Relaxed structures: P4/mmm FePt(100) on C2/c SrAl4O7(001)

6 cells of FePt(100) on 1 of SrAl4O7(001), with [010] along [1-10]; the film is strained by +0.1% and −3.6% in the plane and +1.9% along its normal. The learned potential PET-MAD placed the film on the substrate, for up to three pairs of terminations. DFT then relaxed up to 6 Å on each side of the interface, with the rest of the substrate held and the rest of the film rigid, and the same atoms of each slab alone.

The interface (28 Al, 30 Fe, 49 O, 30 Pt and 7 Sr atoms), relaxed in r2SCAN+rVV10:
144
Lattice="7.9122 0 0 2.7804 7.4076 0 0 0 44.8" pbc="T T F"
O 5.513 3.321 6.567
O 0.532 1.314 6.725
O 4.461 6.036 7.082
O 9.415 6.733 7.16
Sr 5.153 1.319 7.336
Al 3.205 7.108 7.368
Al 1.596 2.304 7.522
Al 5.341 4.657 7.583
O 1.522 3.929 7.931
Al 8.683 5.45 7.983
O 6.952 5.383 8.216
O 2.767 1.572 8.568
O 4.817 4.062 9.221
O 3.344 7.302 9.263
O 6.145 1.507 9.668
O 8.833 5.983 9.82
Al 2.119 0.539 9.854
Al 7.032 5.622 9.983
Al 6.975 0.094 10.168
Sr 2.61 3.799 10.173
Al 5.638 3.017 10.335
O 6.074 6.898 10.573
O 6.924 4.131 10.941
O 1.726 1.633 11.188
O 4.561 2.734 11.692
O 7.341 0.217 11.955
O 2.946 4.882 12.34
Al 0.644 1.4 12.534
Al 7.205 4.337 12.694
Sr 3.811 0.555 12.772
O 8.051 5.855 12.772
Al 9.769 6.114 12.849
Al 4.132 3.816 13.01
O 7.976 2.885 13.203
O 5.666 4.538 13.588
O 1.507 0.618 13.851
O 3.533 2.873 14.351
O 10.066 6.361 14.614
O 4.976 0.606 14.999
Al 3.688 7.082 15.192
Sr 1.229 2.936 15.43
Al 5.962 4.785 15.353
O 7.681 5.043 15.43
Al 8.527 6.562 15.508
Al 4.395 2.091 15.668
O 4.874 6.017 15.862
O 5.61 3.274 16.247
O 0.478 0.757 16.51
O 3.302 1.861 17.01
O 8.862 6.752 17.273
O 1.686 4.009 17.658
Al 7.297 0.527 17.851
Al 5.945 3.464 18.012
O 6.791 4.983 18.089
Sr 5.331 7.09 18.089
Al 8.51 5.241 18.167
Al 2.872 2.943 18.327
O 6.716 2.012 18.521
O 4.406 3.665 18.906
O 3.055 7.119 19.114
O 2.301 1.998 19.687
O 8.795 5.446 19.933
O 6.506 7.145 20.43
Al 2.399 6.243 20.463
Al 4.678 3.954 20.652
Sr 7.905 2.135 20.764
O 6.381 4.228 20.847
Al 7.308 5.697 20.911
Al 3.153 1.255 21.046
O 3.6 5.206 21.166
O 6.978 0.014 21.627
O 4.367 2.473 21.585
O 2.062 1.049 22.404
O 7.765 5.8 22.671
O 8.199 2.952 23.067
Al 8.83 7.219 23.082
Sr 4.183 6.212 23.32
Al 4.552 2.656 23.379
O 5.59 4.061 23.704
Al 7.359 4.337 23.66
O 5.036 1.044 23.813
Al 1.64 2.112 23.794
O 3.005 3.27 23.975
O 10.024 7.092 24.336
Fe 5.691 0.47 25.743
Fe 0.344 0.519 25.766
Fe 3.016 4.087 25.815
Fe 5.762 4.169 25.811
Fe 2.869 0.528 25.892
Fe 8.217 4.222 26.04
Pt 4.369 5.967 26.959
Pt 7.016 6.141 27.004
Pt 1.651 2.344 27.055
Pt 4.323 2.306 27.077
Pt 6.936 2.294 27.087
Pt 9.659 5.988 27.137
Fe 2.92 0.477 28.45
Fe 0.318 0.456 28.465
Fe 5.612 0.47 28.492
Fe 3.05 4.173 28.492
Fe 5.682 4.194 28.479
Fe 8.286 4.189 28.539
Pt 1.679 2.317 29.822
Pt 4.314 2.322 29.845
Pt 6.952 2.323 29.848
Pt 4.386 6.04 29.811
Pt 7.017 6.054 29.819
Pt 9.661 6.03 29.871
Fe 0.323 0.477 31.18
Fe 2.961 0.477 31.18
Fe 5.598 0.477 31.18
Fe 3.032 4.181 31.18
Fe 5.67 4.181 31.18
Fe 8.307 4.181 31.18
Pt 1.678 2.329 32.569
Pt 4.315 2.329 32.569
Pt 6.953 2.329 32.569
Pt 4.387 6.033 32.569
Pt 7.024 6.033 32.569
Pt 9.662 6.033 32.569
Fe 0.323 0.477 33.959
Fe 2.961 0.477 33.959
Fe 5.598 0.477 33.959
Fe 3.032 4.181 33.959
Fe 5.67 4.181 33.959
Fe 8.307 4.181 33.959
Pt 1.678 2.329 35.348
Pt 4.315 2.329 35.348
Pt 6.953 2.329 35.348
Pt 4.387 6.033 35.348
Pt 7.024 6.033 35.348
Pt 9.662 6.033 35.348
Fe 0.323 0.477 36.737
Fe 2.961 0.477 36.737
Fe 5.598 0.477 36.737
Fe 3.032 4.181 36.737
Fe 5.67 4.181 36.737
Fe 8.307 4.181 36.737
Pt 1.678 2.329 38.127
Pt 4.315 2.329 38.127
Pt 6.953 2.329 38.127
Pt 4.387 6.033 38.127
Pt 7.024 6.033 38.127
Pt 9.662 6.033 38.127

The slab of C2/c SrAl4O7(001) alone (28 Al, 49 O and 7 Sr atoms), relaxed in r2SCAN+rVV10:
84
Lattice="7.9122 0 0 2.7804 7.4076 0 0 0 32" pbc="T T F"
O 5.513 3.321 7.115
O 0.532 1.314 7.274
O 4.461 6.036 7.631
O 9.415 6.733 7.709
Sr 5.153 1.319 7.884
Al 3.205 7.108 7.917
Al 1.596 2.304 8.071
Al 5.341 4.657 8.132
O 1.522 3.929 8.479
Al 8.683 5.45 8.532
O 6.952 5.383 8.765
O 2.767 1.572 9.116
O 4.817 4.062 9.77
O 3.344 7.302 9.812
O 6.145 1.507 10.216
Al 2.119 0.539 10.403
O 8.833 5.983 10.368
Al 7.032 5.622 10.532
Al 6.975 0.094 10.716
Sr 2.61 3.799 10.722
Al 5.638 3.017 10.883
O 6.074 6.898 11.121
O 6.924 4.131 11.49
O 1.726 1.633 11.736
O 4.561 2.734 12.241
O 7.341 0.217 12.504
O 2.946 4.882 12.889
Al 0.644 1.4 13.082
Al 7.205 4.337 13.243
Sr 3.811 0.555 13.32
O 8.051 5.855 13.32
Al 9.769 6.114 13.398
Al 4.132 3.816 13.558
O 7.976 2.885 13.752
O 5.666 4.538 14.137
O 1.507 0.618 14.4
O 3.533 2.873 14.899
O 10.066 6.361 15.163
O 4.976 0.606 15.547
Al 3.688 7.082 15.741
Al 5.962 4.785 15.902
Sr 1.229 2.936 15.979
O 7.681 5.043 15.979
Al 8.527 6.562 16.057
Al 4.395 2.091 16.217
O 4.874 6.017 16.411
O 5.61 3.274 16.796
O 0.478 0.757 17.059
O 3.302 1.861 17.558
O 8.862 6.752 17.821
O 1.686 4.009 18.206
Al 7.297 0.527 18.4
Al 5.945 3.464 18.56
O 6.791 4.983 18.638
Sr 5.331 7.09 18.638
Al 8.51 5.241 18.715
Al 2.872 2.943 18.876
O 6.716 2.012 19.07
O 4.406 3.665 19.454
O 3.002 7.171 19.735
O 2.318 1.942 20.16
O 8.803 5.47 20.507
O 6.512 7.11 20.859
Sr 8.001 2.025 21.113
Al 2.385 6.284 21.135
Al 4.615 3.894 21.245
Al 3.155 1.191 21.528
O 6.367 4.143 21.508
Al 7.335 5.751 21.511
O 3.613 5.21 21.727
O 4.245 2.43 22.152
O 7.071 0.028 22.367
O 1.927 0.956 22.721
O 7.48 5.616 23.236
Al 6.78 4.058 23.398
O 7.705 2.583 23.514
Al 6.825 0.836 23.93
Sr 4.358 6.184 23.884
Al 4.286 2.523 24.054
Al 1.34 1.849 24.158
O 5.252 3.994 24.166
O 5.251 1.164 24.441
O 2.685 2.754 24.663
O 0.366 0.557 24.899

The strained slab of P4/mmm FePt(100) alone (30 Fe and 30 Pt atoms), relaxed in r2SCAN+rVV10:
60
Lattice="7.9122 0 0 2.7804 7.4076 0 0 0 25.6" pbc="T T F"
Fe 0.505 0.535 6.836
Fe 3.143 0.535 6.836
Fe 5.78 0.535 6.836
Fe 3.214 4.239 6.836
Fe 5.852 4.239 6.836
Fe 8.489 4.239 6.836
Pt 1.86 2.387 7.944
Pt 4.497 2.387 7.944
Pt 7.135 2.387 7.944
Pt 4.569 6.091 7.944
Pt 7.206 6.091 7.944
Pt 9.844 6.091 7.944
Fe 0.505 0.535 9.348
Fe 3.143 0.535 9.348
Fe 5.78 0.535 9.348
Fe 3.214 4.239 9.348
Fe 5.852 4.239 9.348
Fe 8.489 4.239 9.348
Pt 1.86 2.387 10.743
Pt 4.497 2.387 10.743
Pt 7.135 2.387 10.743
Pt 4.569 6.091 10.743
Pt 7.206 6.091 10.743
Pt 9.844 6.091 10.743
Fe 0.506 0.535 12.105
Fe 3.143 0.535 12.105
Fe 5.78 0.535 12.105
Fe 3.214 4.239 12.105
Fe 5.852 4.239 12.105
Fe 8.489 4.239 12.105
Pt 1.86 2.387 13.495
Pt 4.497 2.387 13.495
Pt 7.135 2.387 13.495
Pt 4.569 6.091 13.495
Pt 7.206 6.091 13.495
Pt 9.844 6.091 13.495
Fe 0.506 0.535 14.884
Fe 3.143 0.535 14.884
Fe 5.78 0.535 14.884
Fe 3.214 4.239 14.884
Fe 5.852 4.239 14.884
Fe 8.489 4.239 14.884
Pt 1.86 2.387 16.273
Pt 4.497 2.387 16.273
Pt 7.135 2.387 16.273
Pt 4.569 6.091 16.273
Pt 7.206 6.091 16.273
Pt 9.844 6.091 16.273
Fe 0.506 0.535 17.663
Fe 3.143 0.535 17.663
Fe 5.78 0.535 17.663
Fe 3.214 4.239 17.663
Fe 5.852 4.239 17.663
Fe 8.489 4.239 17.663
Pt 1.86 2.387 19.052
Pt 4.497 2.387 19.052
Pt 7.135 2.387 19.052
Pt 4.569 6.091 19.052
Pt 7.206 6.091 19.052
Pt 9.844 6.091 19.052

The interface (28 Al, 30 Fe, 49 O, 30 Pt and 7 Sr atoms), relaxed in r2SCAN+rVV10:
144
Lattice="7.9122 0 0 2.7804 7.4076 0 0 0 44.8" pbc="T T F"
O 5.513 3.321 6.513
O 0.532 1.314 6.672
O 4.461 6.036 7.029
O 9.415 6.733 7.107
Sr 5.153 1.319 7.282
Al 3.205 7.108 7.315
Al 1.596 2.304 7.469
Al 5.341 4.657 7.53
O 1.522 3.929 7.878
Al 8.683 5.45 7.93
O 6.952 5.383 8.163
O 2.767 1.572 8.514
O 4.817 4.062 9.167
O 3.344 7.302 9.21
O 6.145 1.507 9.614
Al 2.119 0.539 9.801
O 8.833 5.983 9.766
Al 7.032 5.622 9.93
Al 6.975 0.094 10.114
Sr 2.61 3.799 10.12
Al 5.638 3.017 10.281
O 6.074 6.898 10.519
O 6.924 4.131 10.888
O 1.726 1.633 11.134
O 4.561 2.734 11.639
O 7.341 0.217 11.902
O 2.946 4.882 12.287
Al 0.644 1.4 12.48
Al 7.205 4.337 12.641
Sr 3.811 0.555 12.718
O 8.051 5.855 12.718
Al 9.769 6.114 12.796
Al 4.132 3.816 12.956
O 7.976 2.885 13.15
O 5.666 4.538 13.535
O 1.507 0.618 13.798
O 3.533 2.873 14.297
O 10.066 6.361 14.56
O 4.976 0.606 14.945
Al 3.688 7.082 15.139
Al 5.962 4.785 15.3
Sr 1.229 2.936 15.377
O 7.681 5.043 15.377
Al 8.527 6.562 15.455
Al 4.395 2.091 15.615
O 4.874 6.017 15.809
O 5.61 3.274 16.194
O 0.478 0.757 16.457
O 3.302 1.861 16.956
O 8.862 6.752 17.219
O 1.686 4.009 17.604
Al 7.297 0.527 17.798
Al 5.945 3.464 17.958
O 6.791 4.983 18.036
Sr 5.331 7.09 18.036
Al 8.51 5.241 18.113
Al 2.872 2.943 18.274
O 6.716 2.012 18.467
O 4.406 3.665 18.852
O 3.039 7.138 19.088
O 2.292 1.999 19.626
O 8.795 5.466 19.883
Al 2.401 6.242 20.439
O 6.487 7.143 20.357
Al 4.685 3.952 20.596
Sr 7.878 2.096 20.7
O 6.389 4.221 20.782
Al 7.299 5.703 20.849
Al 3.146 1.254 20.976
O 3.613 5.199 21.113
O 4.37 2.458 21.515
O 9.788 7.387 21.651
O 2.051 1.052 22.331
O 7.71 5.812 22.615
O 8.148 2.931 22.977
Al 8.866 7.126 23.117
Al 4.553 2.666 23.3
Sr 4.242 6.235 23.255
O 5.561 4.093 23.585
Al 7.331 4.327 23.573
O 5.183 1.1 23.742
Al 1.605 2.122 23.694
O 2.989 3.219 23.893
O 10.056 6.657 24.302
Pt 7.895 0.778 25.695
Pt 2.616 0.814 25.818
Pt 2.75 4.322 25.812
Pt 5.406 4.477 25.844
Pt 5.247 0.816 25.901
Pt 8.024 4.492 25.887
Fe 1.317 2.594 27.127
Fe 4.085 6.343 27.058
Fe 6.721 6.332 27.126
Fe 9.4 6.314 27.082
Fe 4.028 2.63 27.21
Fe 6.709 2.627 27.172
Pt 7.948 0.763 28.525
Pt 2.732 4.519 28.517
Pt 5.379 4.507 28.534
Pt 5.31 0.721 28.557
Pt 2.673 0.763 28.588
Pt 8.021 4.492 28.633
Fe 1.391 2.624 29.932
Fe 4.024 2.63 29.935
Fe 6.652 2.622 29.933
Fe 4.083 6.329 29.941
Fe 6.724 6.328 29.97
Fe 9.386 6.332 29.968
Pt 2.664 0.771 31.302
Pt 5.301 0.771 31.302
Pt 7.939 0.771 31.302
Pt 2.736 4.475 31.302
Pt 5.373 4.475 31.302
Pt 8.01 4.475 31.302
Fe 1.381 2.623 32.691
Fe 4.019 2.623 32.691
Fe 6.656 2.623 32.691
Fe 4.09 6.327 32.691
Fe 6.727 6.327 32.691
Fe 9.365 6.327 32.691
Pt 2.664 0.771 34.081
Pt 5.301 0.771 34.081
Pt 7.939 0.771 34.081
Pt 2.736 4.475 34.081
Pt 5.373 4.475 34.081
Pt 8.01 4.475 34.081
Fe 1.381 2.623 35.47
Fe 4.019 2.623 35.47
Fe 6.656 2.623 35.47
Fe 4.09 6.327 35.47
Fe 6.727 6.327 35.47
Fe 9.365 6.327 35.47
Pt 2.664 0.771 36.859
Pt 5.301 0.771 36.859
Pt 7.939 0.771 36.859
Pt 2.736 4.475 36.859
Pt 5.373 4.475 36.859
Pt 8.01 4.475 36.859
Fe 1.381 2.623 38.248
Fe 4.019 2.623 38.248
Fe 6.656 2.623 38.248
Fe 4.09 6.327 38.248
Fe 6.727 6.327 38.248
Fe 9.365 6.327 38.248

The strained slab of P4/mmm FePt(100) alone (30 Fe and 30 Pt atoms), relaxed in r2SCAN+rVV10:
60
Lattice="7.9122 0 0 2.7804 7.4076 0 0 0 25.6" pbc="T T F"
Pt 2.617 0.797 6.664
Pt 5.255 0.797 6.664
Pt 7.892 0.797 6.664
Pt 2.689 4.501 6.664
Pt 5.326 4.501 6.664
Pt 7.963 4.501 6.664
Fe 1.334 2.649 7.915
Fe 3.972 2.649 7.915
Fe 6.609 2.649 7.915
Fe 4.043 6.353 7.915
Fe 6.68 6.353 7.915
Fe 9.318 6.353 7.915
Pt 2.617 0.797 9.376
Pt 5.254 0.797 9.376
Pt 7.892 0.797 9.376
Pt 2.688 4.501 9.376
Pt 5.326 4.501 9.376
Pt 7.963 4.501 9.376
Fe 1.334 2.649 10.75
Fe 3.971 2.649 10.75
Fe 6.609 2.649 10.75
Fe 4.043 6.353 10.75
Fe 6.68 6.353 10.75
Fe 9.318 6.353 10.75
Pt 2.616 0.797 12.105
Pt 5.254 0.797 12.105
Pt 7.891 0.797 12.105
Pt 2.688 4.501 12.105
Pt 5.325 4.501 12.105
Pt 7.963 4.501 12.105
Fe 1.334 2.649 13.495
Fe 3.971 2.649 13.495
Fe 6.608 2.649 13.495
Fe 4.043 6.353 13.495
Fe 6.68 6.353 13.495
Fe 9.317 6.353 13.495
Pt 2.616 0.797 14.884
Pt 5.254 0.797 14.884
Pt 7.891 0.797 14.884
Pt 2.688 4.501 14.884
Pt 5.325 4.501 14.884
Pt 7.963 4.501 14.884
Fe 1.334 2.649 16.273
Fe 3.971 2.649 16.273
Fe 6.608 2.649 16.273
Fe 4.043 6.353 16.273
Fe 6.68 6.353 16.273
Fe 9.317 6.353 16.273
Pt 2.616 0.797 17.663
Pt 5.254 0.797 17.663
Pt 7.891 0.797 17.663
Pt 2.688 4.501 17.663
Pt 5.325 4.501 17.663
Pt 7.963 4.501 17.663
Fe 1.334 2.649 19.052
Fe 3.971 2.649 19.052
Fe 6.608 2.649 19.052
Fe 4.043 6.353 19.052
Fe 6.68 6.353 19.052
Fe 9.317 6.353 19.052
